Relaxed crystal structures

Fe21O23 (P1), relaxed in r2SCAN+U:
{"group": "P1", "cell": {"a": 6.864, "b": 8.032, "c": 9.658, "alpha": 82.28, "beta": 73.12, "gamma": 64.49}, "sites": [["Fe", "1a", 0, 0, 0], ["Fe", "1a", 0.0155, 0.4384, 0.3542], ["Fe", "1a", 0.0649, 0.8788, 0.7088], ["Fe", "1a", 0.1023, 0.313, 0.0538], ["Fe", "1a", 0.1659, 0.7366, 0.4001], ["Fe", "1a", 0.2531, 0.614, 0.0988], ["Fe", "1a", 0.2871, 0.0572, 0.4436], ["Fe", "1a", 0.3349, 0.4763, 0.7893], ["Fe", "1a", 0.3858, 0.9031, 0.1414], ["Fe", "1a", 0.4134, 0.3567, 0.4825], ["Fe", "1a", 0.4573, 0.8024, 0.8232], ["Fe", "1a", 0.5124, 0.2205, 0.1805], ["Fe", "1a", 0.5509, 0.6487, 0.521], ["Fe", "1a", 0.5763, 0.0978, 0.8763], ["Fe", "1a", 0.6688, 0.9648, 0.578], ["Fe", "1a", 0.7313, 0.3953, 0.9245], ["Fe", "1a", 0.7691, 0.8174, 0.2716], ["Fe", "1a", 0.8183, 0.2624, 0.6243], ["Fe", "1a", 0.8396, 0.7085, 0.9725], ["Fe", "1a", 0.8886, 0.1375, 0.3132], ["Fe", "1a", 0.9445, 0.5591, 0.6688], ["O", "1a", 0.0172, 0.4527, 0.8796], ["O", "1a", 0.085, 0.8549, 0.2008], ["O", "1a", 0.1092, 0.2974, 0.5459], ["O", "1a", 0.1572, 0.7469, 0.9077], ["O", "1a", 0.2003, 0.1783, 0.2454], ["O", "1a", 0.2334, 0.6046, 0.6063], ["O", "1a", 0.2999, 0.0546, 0.9607], ["O", "1a", 0.3192, 0.4707, 0.289], ["O", "1a", 0.3741, 0.8965, 0.6298], ["O", "1a", 0.3991, 0.3654, 0.9892], ["O", "1a", 0.4297, 0.8124, 0.343], ["O", "1a", 0.5364, 0.2215, 0.6631], ["O", "1a", 0.5328, 0.6556, 0.0098], ["O", "1a", 0.5761, 0.0904, 0.3814], ["O", "1a", 0.6566, 0.5164, 0.7178], ["O", "1a", 0.6848, 0.9564, 0.0852], ["O", "1a", 0.7312, 0.3934, 0.4371], ["O", "1a", 0.775, 0.8331, 0.7667], ["O", "1a", 0.8426, 0.2391, 0.1129], ["O", "1a", 0.8566, 0.7159, 0.4622], ["O", "1a", 0.8591, 0.146, 0.8178], ["O", "1a", 0.9768, 0.5602, 0.1512], ["O", "1a", 0.9888, 0.02, 0.5041]]}

Zn3CoFe8O16 (P-4m2), relaxed in r2SCAN+U:
{"group": "P-4m2", "cell": {"a": 5.973, "c": 8.458}, "sites": [["Zn", "1a", 0, 0, 0], ["Zn", "2g", 0, 0.5, 0.2492], ["Co", "1c", 0.5, 0.5, 0.5], ["Fe", "4j", 0.2502, 0, 0.375], ["Fe", "4k", 0.2499, 0.5, 0.8746], ["O", "4j", 0.2309, 0, 0.6152], ["O", "4j", 0.2695, 0, 0.1349], ["O", "4k", 0.2305, 0.5, 0.6349], ["O", "4k", 0.27, 0.5, 0.1142]]}

Zn3CoFe8O16 (R3m), relaxed in r2SCAN+U:
{"group": "R3m", "cell": {"a": 5.973, "c": 29.178}, "sites": [["Zn", "3a", 0, 0, 0], ["Zn", "3a", 0, 0, 0.1226], ["Zn", "3a", 0, 0, 0.4987], ["Co", "3a", 0, 0, 0.3113], ["Fe", "3a", 0, 0, 0.6226], ["Fe", "3a", 0, 0, 0.81], ["Fe", "9b", 0.1646, 0.8354, 0.3936], ["Fe", "9b", 0.1663, 0.8337, 0.8944], ["O", "3a", 0, 0, 0.1915], ["O", "3a", 0, 0, 0.4315], ["O", "3a", 0, 0, 0.6878], ["O", "3a", 0, 0, 0.9316], ["O", "9b", 0.1528, 0.8472, 0.7674], ["O", "9b", 0.1612, 0.8388, 0.2667], ["O", "9b", 0.1773, 0.8227, 0.0223], ["O", "9b", 0.1809, 0.8191, 0.521]]}
